Relaxed structures: P4/mbm Mo3B2(100) on Fd-3m C(111)

3 cells of Mo3B2(100) on 10 of C(111), with [01-1] along [2-31]; the film is strained by +1.3% and −4.5% in the plane and +1.2% along its normal. The learned potential PET-MAD placed the film on the substrate, for up to three pairs of terminations. DFT then relaxed up to 6 Å on each side of the interface, with the rest of the substrate held and the rest of the film rigid, and the same atoms of each slab alone.

The strained slab of P4/mbm Mo3B2(100) alone (24 B and 36 Mo atoms), relaxed in r2SCAN+rVV10:
60
Lattice="-1.2582 6.5379 0 -7.5494 -4.3586 0 0 0 24" pbc="T T F"
Mo -4.848 -1.622 6.605
Mo -7.784 -0.896 6.605
Mo -3.171 4.189 6.605
B -2.962 -0.431 6.937
B -5.898 0.295 6.937
B -1.284 5.38 6.937
Mo -6.884 -3.27 7.326
Mo -2.271 1.815 7.326
Mo -5.207 2.542 7.326
B -3.307 -1.701 8.19
B -6.243 -0.974 8.19
B -1.63 4.111 8.19
Mo -1.347 -0.334 8.573
Mo -4.283 0.393 8.573
Mo -7.218 1.119 8.573
Mo -5.148 -2.615 9.366
Mo -0.534 2.47 9.366
Mo -3.47 3.196 9.366
B -7.082 -3.875 9.817
B -2.468 1.21 9.817
B -5.404 1.936 9.817
Mo -3.134 -1.058 10.492
Mo -6.07 -0.332 10.492
Mo -1.456 4.753 10.492
B -6.716 -2.568 11.136
B -2.102 2.517 11.136
B -5.038 3.244 11.136
Mo -1.103 0.479 11.556
Mo -4.038 1.206 11.556
Mo -6.974 1.932 11.556
Mo -4.878 -1.692 12.467
Mo -7.814 -0.966 12.467
Mo -3.201 4.119 12.467
B -2.941 -0.393 12.854
B -5.877 0.333 12.854
B -1.263 5.418 12.854
Mo -6.905 -3.237 13.483
Mo -2.291 1.848 13.483
Mo -5.227 2.574 13.483
B -3.314 -1.7 14.193
B -6.25 -0.973 14.193
B -1.637 4.112 14.193
Mo -1.386 -0.446 14.621
Mo -4.322 0.28 14.621
Mo -7.258 1.007 14.621
Mo -5.142 -2.551 15.433
Mo -0.529 2.534 15.433
Mo -3.465 3.26 15.433
B -7.092 -3.891 15.802
B -2.479 1.194 15.802
B -5.415 1.92 15.802
Mo -3.117 -1.065 16.652
Mo -6.053 -0.338 16.652
Mo -1.44 4.747 16.652
B -6.747 -2.615 17.047
B -2.134 2.47 17.047
B -5.069 3.196 17.047
Mo -1.073 0.595 17.408
Mo -4.008 1.321 17.408
Mo -6.944 2.048 17.408

The interface (24 B, 140 C, 10 H and 36 Mo atoms), relaxed in r2SCAN+rVV10:
210
Lattice="-1.2582 6.5379 0 -7.5494 -4.3586 0 0 0 40.32" pbc="T T F"
H -7.548 -1.453 6.839
H -5.031 -1.453 6.839
H -6.289 0.726 6.839
H -3.773 0.726 6.839
H -1.257 0.726 6.839
H -7.548 2.905 6.839
H -5.031 2.905 6.839
H -2.515 2.905 6.839
H -3.773 5.085 6.839
H -1.257 5.085 6.839
C -6.291 -3.633 7.939
C -7.549 -1.453 7.939
C -5.032 -1.453 7.939
C -2.516 -1.453 7.939
C -6.291 0.726 7.939
C -3.774 0.726 7.939
C -1.258 0.726 7.939
C -5.032 2.905 7.939
C -2.516 2.905 7.939
C -1.258 5.085 7.939
C -7.549 -2.906 8.423
C -6.29 -0.727 8.423
C -3.774 -0.727 8.423
C -7.549 1.452 8.423
C -5.032 1.452 8.423
C -2.516 1.452 8.423
C -6.29 3.632 8.423
C -3.774 3.632 8.423
C -1.258 3.631 8.423
C -2.516 5.811 8.423
C -7.549 -2.906 9.965
C -5.033 -2.906 9.965
C -6.291 -0.727 9.965
C -3.775 -0.727 9.965
C -1.258 -0.727 9.965
C -7.549 1.453 9.965
C -5.033 1.453 9.965
C -2.516 1.453 9.965
C -3.775 3.632 9.965
C -1.258 3.632 9.965
C -6.291 -2.18 10.478
C -3.774 -2.18 10.478
C -7.549 0 10.478
C -5.033 -0.001 10.478
C -2.516 0 10.478
C -6.291 2.179 10.478
C -3.774 2.179 10.478
C -1.258 2.179 10.478
C -2.516 4.358 10.478
C -1.258 6.537 10.478
C -6.291 -2.179 12.015
C -3.775 -2.179 12.015
C -7.549 0 12.015
C -5.033 0 12.015
C -2.517 0 12.015
C 0 0 12.015
C -6.291 2.179 12.015
C -3.775 2.179 12.015
C -1.258 2.179 12.015
C -2.517 4.359 12.015
C -6.291 -3.632 12.529
C -7.549 -1.453 12.529
C -5.033 -1.453 12.529
C -2.517 -1.453 12.529
C -6.291 0.726 12.529
C -3.775 0.726 12.529
C -1.258 0.726 12.529
C -5.033 2.906 12.529
C -2.517 2.906 12.529
C -1.258 5.085 12.529
C -6.291 -3.632 14.07
C -7.549 -1.453 14.07
C -5.033 -1.453 14.07
C -2.517 -1.453 14.07
C -6.291 0.726 14.07
C -3.775 0.726 14.07
C -1.258 0.726 14.07
C -5.033 2.906 14.07
C -2.517 2.906 14.07
C -1.258 5.085 14.07
C -7.549 -2.906 14.584
C -5.033 -2.906 14.584
C -6.291 -0.726 14.584
C -3.775 -0.726 14.584
C -1.258 -0.726 14.584
C -7.549 1.453 14.584
C -5.033 1.453 14.584
C -2.516 1.453 14.584
C -3.775 3.632 14.584
C -1.258 3.632 14.584
C -7.549 -2.906 16.125
C -5.033 -2.906 16.125
C -6.291 -0.726 16.125
C -3.775 -0.726 16.125
C -1.258 -0.726 16.125
C -7.549 1.453 16.125
C -5.033 1.453 16.125
C -2.516 1.453 16.125
C -3.775 3.632 16.125
C -1.258 3.632 16.125
C -6.291 -2.179 16.638
C -3.775 -2.179 16.638
C -7.549 0 16.638
C -5.033 0 16.638
C -2.517 0 16.638
C 0 0 16.638
C -6.291 2.179 16.638
C -3.775 2.179 16.638
C -1.258 2.179 16.638
C -2.517 4.359 16.638
C -6.287 -2.173 18.173
C -3.774 -2.175 18.189
C -7.548 0.005 18.189
C -5.034 0.003 18.197
C -2.517 -0.003 18.188
C -6.287 2.176 18.171
C -3.773 2.175 18.178
C -1.261 2.177 18.177
C -2.516 4.365 18.203
C -1.259 6.53 18.173
C -7.554 -1.447 18.659
C -5.034 -1.442 18.702
C -2.52 -1.444 18.719
C -6.293 0.729 18.72
C -3.772 0.722 18.709
C -1.256 0.716 18.683
C -7.547 2.903 18.651
C -5.026 2.902 18.669
C -2.52 2.904 18.681
C -1.253 5.083 18.715
C -6.283 -3.612 20.164
C -7.553 -1.449 20.214
C -1.229 0.707 20.227
C -5.03 2.907 20.193
C -5.042 -1.445 20.296
C -2.519 -1.434 20.337
C -6.3 0.735 20.325
C -3.771 0.716 20.282
C -2.512 2.903 20.25
C -1.254 5.087 20.321
C -7.53 -2.907 20.644
C -6.291 3.609 20.658
C -3.801 3.642 20.724
C -1.259 3.614 20.737
C -6.328 -0.746 20.764
C -3.793 -0.718 20.833
C -2.486 1.418 20.761
C -7.56 1.513 20.776
C -5.016 1.475 20.762
C -2.495 5.811 20.815
B -2.058 0.993 22.326
B -7.766 2.2 22.277
B -4.904 1.621 22.354
Mo -7.455 -1.988 22.56
Mo -2.779 3.054 22.56
Mo -5.851 3.797 22.692
Mo -2.154 5.819 23.336
Mo -3.796 -0.081 23.441
Mo -6.712 0.651 23.512
B -5.727 -1.327 23.918
B -1.095 3.809 23.875
B -3.995 4.508 23.873
Mo -6.364 -3.586 24.469
Mo -1.751 1.526 24.51
Mo -4.67 2.276 24.494
B -2.388 -0.711 25.159
B -5.328 0.015 25.194
B -8.287 0.741 25.158
Mo -7.287 -1.313 25.619
Mo -2.656 3.8 25.591
Mo -4.328 -2.022 25.653
Mo -0.552 0.174 26.511
Mo -3.487 0.889 26.496
Mo -6.424 1.628 26.483
B -6.179 -2.906 26.877
B -1.569 2.181 26.882
B -4.501 2.903 26.884
Mo -2.584 -1.366 27.566
Mo -5.52 -0.639 27.566
Mo -0.907 4.446 27.566
B -1.938 0.878 28.254
B -4.874 1.604 28.254
B -7.809 2.331 28.254
Mo -7.552 -2.185 28.596
Mo -2.939 2.9 28.596
Mo -5.874 3.626 28.596
Mo -3.776 -0.005 29.552
Mo -6.712 0.721 29.552
Mo -2.099 5.806 29.552
B -5.715 -1.301 29.878
B -1.101 3.784 29.878
B -4.037 4.51 29.878
Mo -6.356 -3.535 30.596
Mo -1.743 1.55 30.596
Mo -4.679 2.277 30.596
B -2.375 -0.625 31.341
B -5.311 0.101 31.341
B -8.247 0.828 31.341
Mo -4.323 -1.951 31.645
Mo -7.259 -1.225 31.645
Mo -2.645 3.861 31.645
Mo -0.553 0.229 32.561
Mo -3.489 0.955 32.561
Mo -6.425 1.682 32.561
B -6.144 -2.818 32.853
B -1.53 2.267 32.853
B -4.466 2.993 32.853
Mo -2.587 -1.466 33.547
Mo -5.523 -0.74 33.547
Mo -0.909 4.345 33.547

The strained slab of P4/mbm Mo3B2(100) alone (24 B and 36 Mo atoms), relaxed in r2SCAN+rVV10:
60
Lattice="-1.2582 6.5379 0 -7.5494 -4.3586 0 0 0 25.6" pbc="T T F"
B -1.896 0.878 7.174
B -4.832 1.605 7.174
B -7.768 2.331 7.175
Mo -7.552 -2.313 7.514
Mo -2.938 2.772 7.514
Mo -5.874 3.499 7.514
Mo -3.731 -0.061 8.252
Mo -6.667 0.665 8.252
Mo -2.053 5.75 8.252
B -5.67 -1.342 8.612
B -1.057 3.743 8.612
B -3.993 4.469 8.612
Mo -6.327 -3.588 9.374
Mo -1.713 1.497 9.374
Mo -4.649 2.224 9.374
B -2.372 -0.775 9.972
B -5.308 -0.048 9.972
B -8.244 0.678 9.972
Mo -4.299 -2.05 10.422
Mo -7.235 -1.323 10.422
Mo -2.621 3.762 10.422
Mo -0.539 0.09 11.34
Mo -3.475 0.817 11.34
Mo -6.411 1.543 11.34
B -6.149 -2.948 11.704
B -1.535 2.137 11.704
B -4.471 2.863 11.704
Mo -2.557 -1.426 12.397
Mo -5.493 -0.699 12.397
Mo -0.879 4.386 12.397
B -1.91 0.818 13.086
B -4.846 1.544 13.086
B -7.782 2.271 13.086
Mo -7.524 -2.245 13.427
Mo -2.911 2.84 13.427
Mo -5.847 3.566 13.427
Mo -3.748 -0.065 14.383
Mo -6.684 0.662 14.383
Mo -2.071 5.747 14.383
B -5.687 -1.361 14.71
B -1.073 3.724 14.71
B -4.009 4.45 14.71
Mo -6.329 -3.595 15.427
Mo -1.715 1.49 15.427
Mo -4.651 2.217 15.427
B -2.347 -0.685 16.172
B -5.283 0.042 16.172
B -8.219 0.768 16.172
Mo -4.295 -2.011 16.477
Mo -7.231 -1.284 16.477
Mo -2.617 3.801 16.477
Mo -0.525 0.169 17.393
Mo -3.461 0.895 17.393
Mo -6.397 1.622 17.393
B -6.116 -2.878 17.684
B -1.502 2.207 17.684
B -4.438 2.934 17.684
Mo -5.495 -0.8 18.379
Mo -0.881 4.285 18.379
Mo -3.817 5.012 18.379

The interface (24 B, 140 C, 10 H and 36 Mo atoms), relaxed in r2SCAN+rVV10:
210
Lattice="-1.2582 6.5379 0 -7.5494 -4.3586 0 0 0 40.32" pbc="T T F"
H -7.548 -1.453 6.81
H -5.031 -1.453 6.81
H -6.289 0.726 6.81
H -3.773 0.726 6.81
H -1.257 0.726 6.81
H -7.548 2.905 6.81
H -5.031 2.905 6.81
H -2.515 2.905 6.81
H -3.773 5.085 6.81
H -1.257 5.085 6.81
C -6.291 -3.633 7.91
C -7.549 -1.453 7.91
C -5.032 -1.453 7.91
C -2.516 -1.453 7.91
C -6.291 0.726 7.91
C -3.774 0.726 7.91
C -1.258 0.726 7.91
C -5.032 2.905 7.91
C -2.516 2.905 7.91
C -1.258 5.085 7.91
C -7.549 -2.906 8.394
C -6.29 -0.727 8.394
C -3.774 -0.727 8.394
C -7.549 1.452 8.394
C -5.032 1.452 8.394
C -2.516 1.452 8.394
C -6.29 3.632 8.394
C -3.774 3.632 8.394
C -1.258 3.631 8.394
C -2.516 5.811 8.394
C -7.549 -2.906 9.936
C -5.033 -2.906 9.936
C -6.291 -0.727 9.936
C -3.775 -0.727 9.936
C -1.258 -0.727 9.936
C -7.549 1.453 9.936
C -5.033 1.453 9.936
C -2.516 1.453 9.936
C -3.775 3.632 9.936
C -1.258 3.632 9.936
C -6.291 -2.18 10.449
C -3.774 -2.18 10.449
C -7.549 0 10.449
C -5.033 -0.001 10.449
C -2.516 0 10.449
C -6.291 2.179 10.449
C -3.774 2.179 10.449
C -1.258 2.179 10.449
C -2.516 4.358 10.449
C -1.258 6.537 10.449
C -6.291 -2.179 11.986
C -3.775 -2.179 11.986
C -7.549 0 11.986
C -5.033 0 11.986
C -2.517 0 11.986
C 0 0 11.986
C -6.291 2.179 11.986
C -3.775 2.179 11.986
C -1.258 2.179 11.986
C -2.517 4.359 11.986
C -6.291 -3.632 12.5
C -7.549 -1.453 12.5
C -5.033 -1.453 12.5
C -2.517 -1.453 12.5
C -6.291 0.726 12.5
C -3.775 0.726 12.5
C -1.258 0.726 12.5
C -5.033 2.906 12.5
C -2.517 2.906 12.5
C -1.258 5.085 12.5
C -6.291 -3.632 14.041
C -7.549 -1.453 14.041
C -5.033 -1.453 14.041
C -2.517 -1.453 14.041
C -6.291 0.726 14.041
C -3.775 0.726 14.041
C -1.258 0.726 14.041
C -5.033 2.906 14.041
C -2.517 2.906 14.041
C -1.258 5.085 14.041
C -7.549 -2.906 14.555
C -5.033 -2.906 14.555
C -6.291 -0.726 14.555
C -3.775 -0.726 14.555
C -1.258 -0.726 14.555
C -7.549 1.453 14.555
C -5.033 1.453 14.555
C -2.516 1.453 14.555
C -3.775 3.632 14.555
C -1.258 3.632 14.555
C -7.549 -2.906 16.096
C -5.033 -2.906 16.096
C -6.291 -0.726 16.096
C -3.775 -0.726 16.096
C -1.258 -0.726 16.096
C -7.549 1.453 16.096
C -5.033 1.453 16.096
C -2.516 1.453 16.096
C -3.775 3.632 16.096
C -1.258 3.632 16.096
C -6.291 -2.179 16.609
C -3.775 -2.179 16.609
C -7.549 0 16.609
C -5.033 0 16.609
C -2.517 0 16.609
C 0 0 16.609
C -6.291 2.179 16.609
C -3.775 2.179 16.609
C -1.258 2.179 16.609
C -2.517 4.359 16.609
C -5.037 -0.003 18.149
C -2.52 -0.006 18.147
C -3.774 2.172 18.141
C -1.253 2.176 18.149
C -6.292 -2.176 18.152
C -3.771 -2.174 18.166
C -7.548 0.008 18.165
C -6.291 2.174 18.161
C -2.512 4.367 18.17
C -1.26 6.534 18.159
C -3.782 0.719 18.634
C -1.262 0.713 18.649
C -5.032 2.902 18.641
C -2.512 2.903 18.632
C -6.292 -3.63 18.651
C -5.035 -1.45 18.672
C -7.544 -1.438 18.651
C -2.511 -1.448 18.69
C -6.291 0.722 18.688
C -1.256 5.089 18.695
C -7.554 -1.439 20.206
C -5.03 -1.442 20.244
C -3.781 0.71 20.168
C -1.275 0.704 20.208
C -7.552 2.894 20.206
C -5.025 2.891 20.19
C -2.528 2.909 20.19
C -2.515 -1.437 20.314
C -6.288 0.721 20.289
C -1.266 5.096 20.34
C -7.604 -2.881 20.641
C -2.543 1.405 20.617
C -5.017 -2.895 20.678
C -3.797 -0.697 20.746
C -5.013 1.419 20.716
C -3.766 3.627 20.678
C -1.258 3.618 20.679
C -6.291 -0.746 20.798
C -1.261 -0.703 20.821
C -7.533 1.463 20.788
Mo -6.48 -3.085 22.375
Mo -2.003 2.425 22.355
Mo -4.884 2.957 22.408
B -6.132 -0.762 22.555
Mo -4.082 0.418 22.764
B -3.05 -1.459 23.181
B -1.321 4.433 23.227
Mo -1.139 -0.138 23.286
Mo -6.991 1.322 23.396
Mo -4.837 -2.224 24.334
Mo -7.763 -1.571 24.281
Mo -3.147 3.565 24.339
B -2.156 1.501 24.622
B -5.061 2.214 24.606
B -6.793 -3.59 24.664
Mo -2.838 -0.648 25.324
Mo -5.706 0.033 25.277
Mo -1.143 5.121 25.402
B -6.391 -2.202 26.055
B -1.758 2.866 26.069
B -4.722 3.607 26.064
Mo -0.781 0.843 26.416
Mo -3.715 1.588 26.383
Mo -6.646 2.291 26.4
Mo -4.554 -1.313 27.344
Mo -7.472 -0.596 27.331
Mo -2.883 4.494 27.34
B -2.616 -0.023 27.698
B -5.547 0.698 27.679
B -8.488 1.425 27.717
Mo -6.577 -2.863 28.395
Mo -1.963 2.222 28.395
Mo -4.899 2.948 28.395
B -2.997 -1.351 29.084
B -5.932 -0.625 29.084
B -1.319 4.46 29.084
Mo -1.051 -0.029 29.424
Mo -3.987 0.697 29.424
Mo -6.923 1.424 29.424
Mo -4.843 -2.27 30.352
Mo -7.779 -1.543 30.352
Mo -3.166 3.542 30.352
B -6.779 -3.559 30.822
B -2.165 1.526 30.822
B -5.101 2.252 30.822
Mo -2.812 -0.712 31.387
Mo -5.747 0.015 31.387
Mo -1.134 5.1 31.387
B -6.393 -2.22 32.13
B -1.779 2.865 32.13
B -4.715 3.591 32.13
Mo -0.787 0.85 32.569
Mo -3.723 1.576 32.569
Mo -6.659 2.303 32.569
Mo -4.531 -1.29 33.266
Mo -7.467 -0.563 33.266
Mo -2.853 4.522 33.266
B -2.638 -0.114 33.566
B -5.574 0.613 33.566
B -8.51 1.339 33.566

The strained slab of P4/mbm Mo3B2(100) alone (24 B and 36 Mo atoms), relaxed in r2SCAN+rVV10:
60
Lattice="-1.2582 6.5379 0 -7.5494 -4.3586 0 0 0 25.6" pbc="T T F"
Mo -6.603 -2.764 7.182
Mo -1.989 2.321 7.182
Mo -4.925 3.047 7.182
B -3.069 -1.393 7.916
B -6.005 -0.666 7.916
B -1.391 4.419 7.916
Mo -1.077 -0.041 8.227
Mo -4.013 0.685 8.227
Mo -6.949 1.411 8.227
Mo -4.877 -2.248 9.102
Mo -7.813 -1.522 9.102
Mo -3.199 3.564 9.102
B -6.812 -3.553 9.444
B -2.199 1.532 9.444
B -5.135 2.259 9.444
Mo -2.851 -0.693 10.155
Mo -5.787 0.033 10.155
Mo -1.173 5.118 10.155
B -6.431 -2.21 10.863
B -1.817 2.875 10.863
B -4.753 3.602 10.863
Mo -0.817 0.854 11.208
Mo -3.753 1.581 11.208
Mo -6.689 2.307 11.208
Mo -4.587 -1.334 12.158
Mo -7.523 -0.607 12.158
Mo -2.909 4.478 12.158
B -2.662 -0.034 12.517
B -5.598 0.692 12.517
B -8.533 1.419 12.517
Mo -6.62 -2.877 13.207
Mo -2.007 2.208 13.207
Mo -4.943 2.935 13.207
B -3.04 -1.364 13.896
B -5.976 -0.638 13.896
B -1.362 4.447 13.896
Mo -1.094 -0.042 14.236
Mo -4.03 0.684 14.236
Mo -6.966 1.411 14.236
Mo -4.886 -2.283 15.164
Mo -7.822 -1.557 15.164
Mo -3.209 3.529 15.164
B -6.822 -3.573 15.635
B -2.208 1.512 15.635
B -5.144 2.239 15.635
Mo -2.855 -0.725 16.2
Mo -5.791 0.002 16.2
Mo -1.177 5.087 16.2
B -6.436 -2.234 16.942
B -1.823 2.851 16.942
B -4.759 3.578 16.942
Mo -0.83 0.837 17.382
Mo -3.766 1.563 17.382
Mo -6.702 2.29 17.382
Mo -4.574 -1.303 18.078
Mo -7.51 -0.577 18.078
Mo -2.897 4.508 18.078
B -2.681 -0.127 18.378
B -5.617 0.599 18.378
B -8.553 1.326 18.378
